Relaxed structures from a DFT study of these cases:
- interstitial H in RhSi (Pnma)
- off-center H on Si's site in RhSi (Pnma)
- off-center H on Rh's site in RhSi (Pnma)

They can include metastable forms and reference structures, such as a clean host or a free molecule. Learned potentials proposed many of the starting structures, and made any amorphous part.

A periodic cell (HRh96Si96), relaxed in r2SCAN:
193
Lattice="-11.0899 9.2842 0 11.0899 9.2842 0 0 -9.2842 -12.7443" pbc="T T T"
Si 1.75 -6.962 -12.376
Si -3.793 -3.862 -12.377
Si 1.756 -3.867 -12.379
Si -9.339 -0.774 -12.376
Si -3.794 -0.774 -12.375
Si 1.763 -0.774 -12.383
Si 7.302 -0.774 -12.38
Si -3.793 2.314 -12.377
Si 1.756 2.319 -12.379
Si 7.299 2.33 -12.38
Si -3.791 5.407 -12.38
Si 1.75 5.415 -12.376
Rh 0.011 -5.408 -11.453
Rh -5.534 -2.319 -11.45
Rh 5.558 -2.323 -11.465
Rh -5.534 0.772 -11.45
Rh 5.558 0.775 -11.465
Rh -5.534 3.861 -11.45
Rh 0.011 3.861 -11.453
Rh 5.556 3.876 -11.45
Rh 0.011 6.961 -11.46
Rh 0.011 10.061 -11.46
Rh 0.015 -2.317 -11.45
Rh 0.015 0.769 -11.45
Rh 8.33 0.776 -10.859
Rh -2.76 6.96 -10.859
Rh -2.761 -5.41 -10.848
Rh 2.783 -5.416 -10.846
Rh -2.76 -2.319 -10.841
Rh 2.786 -2.321 -10.85
Rh -8.307 0.773 -10.847
Rh -2.76 0.771 -10.841
Rh 2.786 0.774 -10.85
Rh -2.761 3.863 -10.848
Rh 2.783 3.869 -10.846
Rh 2.783 6.964 -10.847
Si -1.018 -3.866 -9.919
Si -6.564 -0.774 -9.919
Si -1.018 -0.774 -9.918
Si 4.524 -0.774 -9.931
Si -6.564 2.32 -9.919
Si -1.018 2.318 -9.919
Si 4.525 2.32 -9.927
Si 10.072 2.323 -9.926
Si -6.564 5.417 -9.927
Si -1.018 5.413 -9.926
Si 4.526 5.417 -9.919
Si -1.018 8.511 -9.929
Si 1.018 -5.416 -9.193
Si -4.527 -2.325 -9.188
Si 1.02 -2.321 -9.191
Si -4.527 0.777 -9.188
Si 1.02 0.774 -9.191
Si 6.564 0.771 -9.204
Si -4.527 3.874 -9.194
Si 1.018 3.869 -9.193
Si 6.563 3.863 -9.194
Si -4.526 6.966 -9.204
Si 1.019 6.964 -9.197
Si 1.019 10.057 -9.197
Rh -2.786 -0.774 -8.266
Rh 2.758 -0.774 -8.27
Rh -8.329 2.321 -8.267
Rh -2.784 2.33 -8.264
Rh 2.759 2.32 -8.27
Rh 8.306 2.312 -8.274
Rh -8.331 5.416 -8.27
Rh -2.784 5.425 -8.274
Rh 2.761 5.416 -8.267
Rh 8.306 5.407 -8.264
Rh -2.784 8.511 -8.278
Rh 2.762 8.511 -8.267
Rh -0.013 -3.871 -7.66
Rh -5.558 -0.774 -7.659
Rh -0.015 -0.774 -7.656
Rh 5.53 -0.774 -7.671
Rh -5.557 2.329 -7.66
Rh -0.013 2.324 -7.66
Rh 5.532 2.311 -7.668
Rh -5.558 5.426 -7.668
Rh -0.011 5.42 -7.664
Rh 5.533 5.408 -7.66
Rh -0.01 8.511 -7.665
Rh -0.011 11.601 -7.664
Si -1.756 -2.327 -6.742
Si -1.756 0.779 -6.742
Si 3.786 0.772 -6.738
Si -7.299 3.872 -6.739
Si -1.753 3.879 -6.738
Si 3.791 3.864 -6.739
Si 9.337 3.858 -6.738
Si -7.304 6.965 -6.738
Si -1.748 6.968 -6.74
Si 3.796 6.961 -6.736
Si -1.748 10.053 -6.74
Si 3.796 10.06 -6.736
Si -3.798 -0.774 -6.021
Si 1.746 -0.774 -6.005
Si -3.794 2.349 -6.007
Si 1.752 2.325 -6.01
Si 7.297 2.304 -6.017
Si -9.338 5.411 -6.01
Si -3.792 5.433 -6.017
Si 1.757 5.419 -6.009
Si 7.295 5.388 -6.007
Si -3.794 8.511 -6.021
Si 1.76 8.511 -6.009
Si 1.757 11.602 -6.009
Rh 0.003 -2.342 -5.078
Rh 0.003 0.794 -5.078
Rh 5.556 3.844 -5.084
Rh -5.534 3.893 -5.084
Rh 0.012 3.888 -5.083
Rh 5.56 6.944 -5.077
Rh -5.537 6.973 -5.085
Rh 0.017 6.97 -5.083
Rh -5.537 10.048 -5.085
Rh 0.017 10.051 -5.083
Rh 5.56 10.077 -5.077
Rh 0.012 13.133 -5.083
Rh -2.77 0.806 -4.476
Rh 2.777 0.775 -4.476
Rh 8.33 3.832 -4.478
Rh -8.307 3.872 -4.477
Rh -2.76 3.905 -4.478
Rh 2.783 3.865 -4.477
Rh 8.32 6.931 -4.476
Rh -8.313 6.962 -4.476
Rh -2.759 6.978 -4.48
Rh 2.791 6.963 -4.477
Rh -2.759 10.043 -4.48
Rh 2.791 10.058 -4.477
H 7.9 8.511 -3.656
Si 4.52 5.394 -3.555
Si 4.546 8.511 -3.559
Si 4.52 11.628 -3.555
Si -0.936 -0.774 -3.55
Si -1.018 2.346 -3.55
Si 4.52 2.309 -3.549
Si -6.57 5.428 -3.549
Si -1.017 5.431 -3.547
Si -6.574 8.511 -3.549
Si -1.014 8.511 -3.545
Si -1.017 11.59 -3.547
Si -1.018 14.675 -3.55
Si 1.022 0.794 -2.812
Si 6.566 3.841 -2.826
Si -4.524 3.896 -2.826
Si 1.019 3.879 -2.822
Si -10.068 6.943 -2.812
Si 6.526 6.899 -2.8
Si -4.526 6.972 -2.827
Si 1.03 6.966 -2.822
Si -4.526 10.049 -2.827
Si 1.03 10.055 -2.822
Si 6.526 10.122 -2.8
Si 1.019 13.142 -2.822
Rh -2.787 2.343 -1.9
Rh 2.758 2.32 -1.894
Rh -2.784 5.437 -1.894
Rh 2.762 5.408 -1.896
Rh -8.334 8.511 -1.893
Rh -2.782 8.511 -1.892
Rh 2.777 8.511 -1.899
Rh 8.318 8.511 -1.912
Rh -2.784 11.584 -1.894
Rh 2.762 11.613 -1.896
Rh -2.787 14.678 -1.9
Rh 2.758 14.701 -1.894
Rh -0.011 -0.774 -1.292
Rh -0.014 2.341 -1.288
Rh -5.559 5.434 -1.289
Rh -0.01 5.429 -1.288
Rh 5.529 5.369 -1.281
Rh -5.56 8.511 -1.288
Rh -0.004 8.511 -1.289
Rh 5.556 8.511 -1.306
Rh -5.559 11.587 -1.289
Rh -0.01 11.592 -1.288
Rh 5.529 11.653 -1.281
Rh -0.014 14.681 -1.288
Si -1.754 3.885 -0.362
Si 3.786 3.858 -0.356
Si -7.303 6.966 -0.36
Si -1.75 6.97 -0.355
Si 3.798 6.959 -0.372
Si -7.303 10.055 -0.36
Si -1.75 10.051 -0.355
Si 3.798 10.062 -0.372
Si 9.339 10.072 -0.373
Si -1.754 13.136 -0.362
Si 3.786 13.163 -0.356
Si -1.751 16.233 -0.373

A periodic cell (HRh96Si95), relaxed in r2SCAN:
192
Lattice="-11.0899 9.2842 0 11.0899 9.2842 0 0 -9.2842 -12.7443" pbc="T T T"
Si 1.749 -6.981 -12.381
Si -3.776 -3.889 -12.368
Si 1.735 -3.875 -12.378
Si 7.331 -0.885 -12.441
Si -9.33 -0.782 -12.392
Si -3.776 -0.754 -12.368
Si 1.735 -0.767 -12.378
Si 1.749 2.339 -12.381
Si 7.313 2.259 -12.377
Si -3.777 2.383 -12.377
Si 1.76 5.424 -12.392
Si -3.759 5.527 -12.441
Rh 0.007 -5.456 -11.459
Rh -5.512 -2.321 -11.457
Rh 0.003 -2.321 -11.462
Rh 5.563 0.728 -11.458
Rh -5.525 0.802 -11.457
Rh 0.007 0.814 -11.459
Rh 5.565 3.84 -11.457
Rh -5.527 3.914 -11.458
Rh 0.012 3.919 -11.456
Rh 0.048 6.963 -11.453
Rh 0.012 10.008 -11.456
Rh 5.538 -2.321 -11.444
Rh -2.76 -5.471 -10.855
Rh 2.78 -5.418 -10.851
Rh -2.756 -2.321 -10.854
Rh 8.334 0.663 -10.863
Rh -8.299 0.764 -10.853
Rh -2.76 0.829 -10.855
Rh 2.78 0.776 -10.851
Rh 2.791 3.878 -10.853
Rh -2.756 3.979 -10.863
Rh 2.768 -2.321 -10.848
Rh -2.793 6.963 -10.774
Rh 2.821 6.963 -10.846
Si -1.023 -3.885 -9.945
Si -6.549 -0.767 -9.934
Si -1.023 -0.757 -9.945
Si 4.512 -0.781 -9.912
Si -6.563 2.341 -9.935
Si 4.527 2.301 -9.935
Si 10.066 2.277 -9.934
Si -1.024 2.365 -9.934
Si -6.578 5.423 -9.912
Si 4.541 5.409 -9.934
Si -1.024 5.46 -9.911
Si -1.024 8.467 -9.911
Si 1.009 -5.426 -9.203
Si -4.518 -2.321 -9.198
Si 1.002 -2.321 -9.201
Si -4.525 0.788 -9.202
Si 1.009 0.784 -9.203
Si 6.562 0.754 -9.207
Si -4.528 3.888 -9.207
Si 1.022 3.882 -9.199
Si 6.565 3.854 -9.202
Si -4.527 6.963 -9.174
Si 1.037 6.963 -9.201
Si 1.022 10.045 -9.199
Rh -2.784 -0.753 -8.286
Rh 2.753 -0.773 -8.266
Rh -8.332 2.325 -8.272
Rh -2.789 2.349 -8.277
Rh 2.758 2.317 -8.272
Rh 8.301 2.293 -8.277
Rh -8.337 5.416 -8.266
Rh 2.767 5.41 -8.27
Rh 8.306 5.395 -8.286
Rh 2.767 8.516 -8.27
Rh -2.789 5.392 -8.236
Rh -2.789 8.535 -8.236
Rh -0.016 -3.878 -7.676
Rh -5.554 -0.766 -7.674
Rh -0.016 -0.764 -7.676
Rh 5.528 -0.771 -7.651
Rh -5.56 2.332 -7.669
Rh -0.014 2.334 -7.666
Rh 5.53 2.31 -7.669
Rh -5.562 5.413 -7.651
Rh -0.01 5.422 -7.658
Rh 5.536 5.408 -7.674
Rh -0.01 8.504 -7.658
Rh -0.014 11.592 -7.666
Si -1.758 -2.321 -6.762
Si -1.748 0.781 -6.75
Si 9.341 3.862 -6.75
Si 3.79 0.772 -6.733
Si -7.3 3.87 -6.733
Si -1.743 3.866 -6.719
Si 3.792 3.863 -6.737
Si -7.297 6.963 -6.734
Si -1.76 6.963 -6.725
Si 3.789 6.963 -6.742
Si -1.743 10.061 -6.719
Si 3.792 10.063 -6.737
Si -3.789 -0.773 -6.026
Si 1.75 -0.777 -6.011
Si -3.8 2.321 -6.016
Si 1.751 2.312 -6.009
Si 7.29 2.321 -6.016
Si -9.34 5.419 -6.011
Si -3.791 5.41 -5.986
Si 1.754 5.413 -6.006
Si 7.301 5.416 -6.026
Si -3.791 8.516 -5.986
Si 1.754 8.513 -6.006
Si 1.751 11.614 -6.009
Rh 0.013 -2.321 -5.103
Rh 0.013 0.756 -5.086
Rh -5.53 3.856 -5.075
Rh 0.015 3.856 -5.075
Rh 5.558 3.877 -5.083
Rh -5.528 6.963 -5.074
Rh 0.008 6.963 -5.073
Rh 5.551 6.963 -5.095
Rh 5.558 10.049 -5.083
Rh -5.53 10.07 -5.075
Rh 0.015 10.07 -5.075
Rh 0.013 13.17 -5.086
Rh -2.756 0.777 -4.501
Rh 2.79 0.767 -4.476
Rh -2.756 3.841 -4.467
Rh -8.3 3.875 -4.476
Rh 2.783 3.859 -4.476
Rh 8.333 3.865 -4.501
Rh -8.299 6.963 -4.479
Rh -2.76 6.963 -4.46
Rh 2.776 6.963 -4.476
Rh 8.328 6.963 -4.496
Rh -2.756 10.085 -4.467
Rh 2.783 10.067 -4.476
Si 4.51 5.42 -3.554
Si 4.51 8.507 -3.554
Si -1.03 -0.8 -3.54
Si -1.015 2.301 -3.545
Si 4.53 2.332 -3.544
Si -6.547 5.413 -3.544
Si -1.02 5.408 -3.547
Si -6.547 8.514 -3.544
Si -1.02 8.518 -3.547
Si -1.015 11.626 -3.545
Si 4.53 11.595 -3.544
Si -1.03 14.726 -3.54
Si 1.024 0.749 -2.823
Si -4.519 3.84 -2.808
Si 1.013 3.85 -2.814
Si 6.584 3.908 -2.822
Si -10.071 6.963 -2.825
Si -4.517 6.963 -2.802
Si 1.004 6.963 -2.811
Si 6.556 6.963 -2.844
Si 6.584 10.018 -2.822
Si -4.519 10.086 -2.808
Si 1.013 10.076 -2.814
Si 1.024 13.177 -2.823
Rh -2.783 2.264 -1.889
Rh 2.76 2.315 -1.895
Rh -2.781 5.389 -1.889
Rh 2.74 5.412 -1.897
Rh -8.311 8.496 -1.896
Rh -2.781 8.537 -1.889
Rh 2.74 8.514 -1.897
Rh 8.248 8.472 -1.939
Rh 2.76 11.612 -1.895
Rh -2.783 11.662 -1.889
Rh -2.842 14.739 -1.939
Rh 2.779 14.714 -1.896
Rh -0.018 -0.763 -1.314
Rh -0.016 2.286 -1.291
Rh -5.542 5.398 -1.284
Rh -0.022 5.395 -1.288
Rh 5.5 5.436 -1.293
Rh -5.542 8.528 -1.284
Rh -0.022 8.531 -1.288
Rh 5.5 8.491 -1.293
Rh -5.554 11.646 -1.288
Rh -0.016 11.641 -1.291
Rh 5.535 11.565 -1.288
Rh -0.018 14.689 -1.314
Si -1.761 3.829 -0.368
Si 3.784 3.875 -0.362
Si -7.275 6.963 -0.361
Si -1.762 6.963 -0.375
Si 3.765 6.963 -0.359
Si 9.331 9.945 -0.374
Si -7.286 10.06 -0.369
Si -1.761 10.098 -0.368
Si 3.784 10.052 -0.362
Si 3.803 13.151 -0.369
Si -1.759 13.265 -0.374
H -0.667 16.247 -0.35

A periodic cell (HRh95Si96), relaxed in r2SCAN:
192
Lattice="-11.0899 9.2842 0 11.0899 9.2842 0 0 -9.2842 -12.7443" pbc="T T T"
Si 1.759 -6.965 -12.386
Si -3.794 -3.872 -12.36
Si 1.752 -3.867 -12.373
Si -9.332 -0.774 -12.386
Si -3.794 -0.77 -12.36
Si 1.752 -0.775 -12.373
Si 7.302 -0.786 -12.394
Si -3.792 2.334 -12.385
Si 1.759 2.323 -12.386
Si 7.298 2.308 -12.385
Si -3.788 5.428 -12.394
Si 1.758 5.416 -12.386
Rh 0.011 -5.432 -11.451
Rh -5.529 -2.321 -11.451
Rh 5.557 -2.321 -11.456
Rh -5.532 0.792 -11.458
Rh 0.011 0.789 -11.451
Rh 5.557 0.757 -11.458
Rh -5.533 3.885 -11.458
Rh 0.015 3.872 -11.458
Rh 5.558 3.85 -11.458
Rh 0.014 6.963 -11.467
Rh 0.015 10.054 -11.458
Rh 0.003 -2.321 -11.43
Rh 2.785 -5.42 -10.852
Rh -8.3 0.771 -10.857
Rh 2.785 0.778 -10.852
Rh 8.329 0.761 -10.857
Rh -2.761 3.881 -10.857
Rh 2.79 3.871 -10.857
Rh -2.759 6.963 -10.854
Rh 2.792 6.963 -10.858
Rh -2.761 -5.439 -10.842
Rh -2.762 -2.321 -10.812
Rh 2.776 -2.321 -10.837
Rh -2.761 0.797 -10.842
Si -1.019 -3.889 -9.923
Si -6.55 -0.767 -9.929
Si -1.019 -0.753 -9.923
Si 4.517 -0.778 -9.922
Si -6.565 2.333 -9.927
Si -1.02 2.339 -9.919
Si 4.524 2.309 -9.927
Si 10.07 2.303 -9.919
Si -6.573 5.42 -9.922
Si -1.018 5.422 -9.928
Si 4.54 5.41 -9.929
Si -1.018 8.504 -9.928
Si 1.024 -5.454 -9.204
Si -4.528 -2.321 -9.169
Si 1.01 -2.321 -9.161
Si -4.534 0.81 -9.201
Si 1.024 0.812 -9.204
Si 6.561 0.756 -9.2
Si 6.556 3.832 -9.201
Si -4.528 3.887 -9.2
Si 1.028 3.887 -9.205
Si -4.529 6.963 -9.2
Si 1.03 6.963 -9.209
Si 1.028 10.039 -9.205
Rh 2.756 -0.756 -8.266
Rh -8.326 2.307 -8.271
Rh 2.764 2.335 -8.271
Rh 8.304 2.284 -8.262
Rh -2.786 2.358 -8.262
Rh -8.334 5.399 -8.266
Rh -2.785 5.426 -8.27
Rh 2.771 5.419 -8.278
Rh -2.785 8.501 -8.27
Rh 2.771 8.507 -8.278
Rh -2.778 -0.698 -8.236
Rh 8.312 5.34 -8.236
Rh 0.004 -3.939 -7.65
Rh 5.525 -0.785 -7.661
Rh -5.543 -0.743 -7.666
Rh 0.004 -0.703 -7.65
Rh -5.558 2.347 -7.659
Rh 5.532 2.296 -7.659
Rh -0.007 2.369 -7.662
Rh -5.565 5.427 -7.661
Rh -0.006 5.433 -7.665
Rh 5.547 5.385 -7.666
Rh -0.006 8.493 -7.665
Rh -0.007 11.557 -7.662
Si -1.645 -2.321 -7.008
Si 3.821 6.963 -6.753
Si -1.751 0.819 -6.715
Si 3.786 0.781 -6.733
Si 9.339 3.823 -6.715
Si -7.304 3.861 -6.733
Si -1.749 3.895 -6.727
Si 3.801 3.87 -6.738
Si -7.33 6.963 -6.742
Si -1.751 6.963 -6.728
Si -1.749 10.031 -6.727
Si 3.801 10.056 -6.738
Si -3.806 -0.759 -5.972
Si 1.755 -0.739 -5.996
Si 1.757 2.348 -6.007
Si 7.296 2.289 -6.003
Si -3.794 2.353 -6.003
Si -9.335 5.381 -5.996
Si -3.808 5.428 -6.009
Si 1.77 5.428 -6.02
Si 7.284 5.401 -5.972
Si -3.808 8.498 -6.009
Si 1.77 8.499 -6.02
Si 1.757 11.578 -6.007
H -1.773 -2.321 -5.274
Rh -0.12 -2.321 -5.071
Rh 0.013 0.822 -5.084
Rh -5.54 3.879 -5.079
Rh 0.018 3.909 -5.077
Rh 5.562 3.864 -5.079
Rh -5.568 6.963 -5.078
Rh 0.025 6.963 -5.078
Rh 5.667 6.963 -5.124
Rh -5.54 10.047 -5.079
Rh 0.018 10.018 -5.077
Rh 5.562 10.063 -5.079
Rh 0.013 13.104 -5.084
Rh -2.757 0.814 -4.481
Rh 2.781 0.799 -4.471
Rh -8.309 3.843 -4.471
Rh 8.333 3.828 -4.481
Rh -2.762 3.908 -4.468
Rh 2.794 3.892 -4.478
Rh -8.379 6.963 -4.488
Rh -2.77 6.963 -4.467
Rh 2.827 6.963 -4.481
Rh -2.762 10.019 -4.468
Rh 2.794 10.034 -4.478
Si -1.029 -0.715 -3.56
Si 4.551 5.429 -3.556
Si 4.551 8.497 -3.556
Si -1.029 14.641 -3.56
Si 4.532 2.325 -3.548
Si -1.013 2.36 -3.548
Si -6.579 5.414 -3.548
Si -1.021 5.432 -3.532
Si -6.579 8.512 -3.548
Si -1.021 8.495 -3.532
Si -1.013 11.566 -3.548
Si 4.532 11.601 -3.548
Si 6.644 6.963 -2.886
Si 1.016 0.787 -2.821
Si -4.529 3.867 -2.815
Si 1.03 3.885 -2.818
Si 6.574 3.887 -2.826
Si -10.115 6.963 -2.81
Si -4.54 6.963 -2.814
Si 1.035 6.963 -2.821
Si 1.03 10.041 -2.818
Si 6.574 10.039 -2.826
Si -4.529 10.059 -2.815
Si 1.016 13.139 -2.821
Rh -2.781 2.317 -1.896
Rh 2.764 2.334 -1.898
Rh -2.786 5.422 -1.878
Rh 2.769 5.43 -1.899
Rh -8.338 8.506 -1.905
Rh -2.786 8.504 -1.878
Rh 2.769 8.497 -1.899
Rh 8.309 8.5 -1.946
Rh -2.781 11.609 -1.896
Rh 2.764 11.593 -1.898
Rh -2.781 14.71 -1.946
Rh 2.752 14.704 -1.905
Rh -0.015 -0.755 -1.288
Rh -0.009 2.338 -1.291
Rh -5.56 5.411 -1.284
Rh -0.01 5.425 -1.279
Rh 5.542 5.441 -1.3
Rh -5.56 8.515 -1.284
Rh -0.01 8.502 -1.279
Rh 5.542 8.485 -1.3
Rh -5.553 11.624 -1.295
Rh -0.009 11.588 -1.291
Rh 5.537 11.586 -1.295
Rh -0.015 14.681 -1.288
Si -1.757 3.869 -0.359
Si 3.797 3.881 -0.37
Si -7.296 6.963 -0.369
Si 3.794 6.963 -0.354
Si 3.797 10.046 -0.37
Si -7.297 10.061 -0.376
Si -1.757 10.057 -0.359
Si 9.345 10.061 -0.369
Si -1.745 13.15 -0.369
Si 3.793 13.15 -0.376
Si -1.754 16.247 -0.382
Si -1.757 6.963 -0.343

A periodic cell (HRh95Si96), relaxed in r2SCAN:
192
Lattice="-11.0899 9.2842 0 11.0899 9.2842 0 0 -9.2842 -12.7443" pbc="T T T"
Si 1.749 -6.965 -12.38
Si -3.791 -3.867 -12.374
Si 1.751 -3.869 -12.377
Si -9.34 -0.778 -12.383
Si -3.794 -0.772 -12.373
Si 1.758 -0.774 -12.379
Si 7.301 -0.786 -12.387
Si -3.796 2.321 -12.381
Si 1.756 2.32 -12.383
Si 7.3 2.319 -12.384
Si -3.797 5.412 -12.378
Si 1.748 5.41 -12.381
Rh 0.007 -5.415 -11.455
Rh 5.557 -2.323 -11.459
Rh -5.534 0.774 -11.452
Rh 0.012 0.774 -11.45
Rh 5.558 0.77 -11.461
Rh 0.01 6.959 -11.458
Rh 0.009 10.053 -11.463
Rh -5.533 -2.322 -11.448
Rh 0.009 -2.317 -11.448
Rh -5.536 3.862 -11.45
Rh 0.011 3.858 -11.449
Rh 5.558 3.868 -11.448
Rh -8.307 0.769 -10.852
Rh 8.329 0.768 -10.863
Rh -2.761 6.958 -10.855
Rh 2.784 6.959 -10.85
Rh -2.762 -5.421 -10.847
Rh 2.781 -5.42 -10.849
Rh -2.762 -2.32 -10.836
Rh 2.784 -2.322 -10.848
Rh -2.762 0.779 -10.841
Rh 2.785 0.775 -10.85
Rh -2.762 3.862 -10.848
Rh 2.785 3.867 -10.847
Si -1.024 -3.869 -9.917
Si -6.563 -0.774 -9.921
Si -1.022 -0.773 -9.916
Si 4.526 -0.774 -9.927
Si -6.566 2.318 -9.919
Si -1.018 2.318 -9.914
Si 4.527 2.317 -9.923
Si 10.071 2.316 -9.927
Si -6.563 5.414 -9.924
Si -1.017 5.411 -9.923
Si 4.53 5.412 -9.916
Si -1.018 8.507 -9.927
Si 1.017 -5.424 -9.197
Si -4.532 -2.328 -9.181
Si 1.021 -2.324 -9.189
Si -4.527 0.777 -9.189
Si 1.022 0.777 -9.192
Si 6.567 0.77 -9.201
Si -4.526 3.868 -9.191
Si 1.02 3.868 -9.191
Si 6.566 3.861 -9.189
Si -4.526 6.963 -9.198
Si 1.021 6.961 -9.198
Si 1.019 10.053 -9.2
Rh 2.763 -0.772 -8.271
Rh -8.329 2.315 -8.267
Rh -2.784 2.314 -8.256
Rh 2.762 2.322 -8.267
Rh 8.306 2.321 -8.27
Rh -8.326 5.409 -8.271
Rh -2.783 5.417 -8.27
Rh 2.763 5.412 -8.271
Rh -2.783 8.51 -8.275
Rh 2.761 8.51 -8.272
Rh -2.781 -0.781 -8.246
Rh 8.312 5.413 -8.238
Rh -0.004 -3.88 -7.661
Rh -5.556 -0.77 -7.657
Rh -0.004 -0.77 -7.655
Rh 5.532 -0.774 -7.667
Rh -5.556 2.324 -7.654
Rh -0.011 2.326 -7.655
Rh 5.534 2.31 -7.66
Rh -5.556 5.42 -7.664
Rh -0.01 5.42 -7.662
Rh -0.01 8.506 -7.665
Rh -0.011 11.593 -7.664
Rh 5.542 5.402 -7.649
Si -1.716 -2.324 -6.745
Si -1.751 0.767 -6.732
Si 3.788 0.773 -6.735
Si -7.297 3.866 -6.737
Si -1.754 3.873 -6.735
Si 3.797 3.866 -6.735
Si 9.335 3.862 -6.725
Si -7.304 6.961 -6.738
Si -1.75 6.964 -6.738
Si 3.796 6.96 -6.743
Si -1.75 10.052 -6.738
Si 3.797 10.056 -6.734
Si -3.807 -0.828 -5.989
Si 1.759 -0.774 -6.004
Si -3.794 2.334 -5.999
Si 1.752 2.326 -6.003
Si 7.298 2.305 -6.011
Si -9.33 5.404 -6.011
Si -3.793 5.424 -6.01
Si 1.76 5.42 -6.01
Si -3.796 8.506 -6.016
Si 1.761 8.507 -6.012
Si 1.754 11.599 -6.007
Si 7.305 5.459 -5.947
Rh -0.036 -2.345 -5.084
Rh 0 0.775 -5.078
Rh -5.535 3.88 -5.081
Rh 0.012 3.885 -5.082
Rh 5.559 3.862 -5.075
Rh -5.537 6.968 -5.084
Rh 0.021 6.968 -5.083
Rh 5.624 6.953 -5.096
Rh -5.538 10.049 -5.081
Rh 0.016 10.048 -5.083
Rh 5.56 10.053 -5.068
Rh 0.01 13.147 -5.088
Rh -2.775 0.77 -4.476
Rh 2.776 0.774 -4.473
Rh 8.326 3.838 -4.482
Rh -8.307 3.864 -4.476
Rh -2.761 3.886 -4.474
Rh 2.783 3.874 -4.476
Rh -8.317 6.955 -4.476
Rh -2.759 6.971 -4.475
Rh 2.807 6.963 -4.474
Rh -2.761 10.035 -4.478
Rh 2.79 10.05 -4.477
H 8.23 8.43 -3.73
Si -0.949 -0.799 -3.567
Si -1.013 2.338 -3.554
Si 4.523 2.317 -3.551
Si 4.526 5.407 -3.551
Si 4.546 8.499 -3.552
Si -1.016 11.595 -3.554
Si 4.524 11.614 -3.553
Si -1.085 14.71 -3.597
Si -6.566 5.419 -3.548
Si -1.018 5.427 -3.546
Si -6.572 8.508 -3.548
Si -1.015 8.509 -3.544
Si 1.016 0.78 -2.813
Si -4.523 3.881 -2.82
Si 1.018 3.876 -2.82
Si 6.566 3.869 -2.829
Si -10.079 6.926 -2.822
Si 6.576 6.907 -2.848
Si -4.527 6.969 -2.822
Si 1.027 6.966 -2.822
Si -4.527 10.058 -2.822
Si 1.027 10.058 -2.822
Si 6.536 10.087 -2.799
Si 1.004 13.156 -2.834
Rh 8.307 8.438 -1.968
Rh -2.785 2.32 -1.902
Rh 2.757 2.32 -1.896
Rh -2.784 5.434 -1.89
Rh 2.76 5.416 -1.896
Rh -8.339 8.5 -1.897
Rh -2.783 8.518 -1.888
Rh 2.773 8.505 -1.898
Rh -2.784 11.609 -1.895
Rh 2.76 11.611 -1.898
Rh -2.795 14.698 -1.938
Rh 2.757 14.695 -1.896
Rh -0.023 -0.791 -1.297
Rh -0.016 2.328 -1.292
Rh -5.558 5.424 -1.287
Rh -0.012 5.426 -1.288
Rh 5.528 5.396 -1.28
Rh -5.561 8.512 -1.287
Rh -0.006 8.515 -1.288
Rh 5.551 8.487 -1.302
Rh -5.559 11.606 -1.292
Rh -0.012 11.606 -1.292
Rh 5.532 11.628 -1.283
Rh -0.02 14.677 -1.287
Si -1.757 3.875 -0.368
Si 3.786 3.864 -0.361
Si -7.3 6.96 -0.361
Si -1.753 6.971 -0.357
Si 3.794 6.958 -0.364
Si 9.339 10.047 -0.386
Si -7.303 10.054 -0.367
Si -1.752 10.06 -0.36
Si 3.798 10.057 -0.373
Si -1.749 13.145 -0.36
Si 3.79 13.157 -0.358
Si -1.753 16.219 -0.368
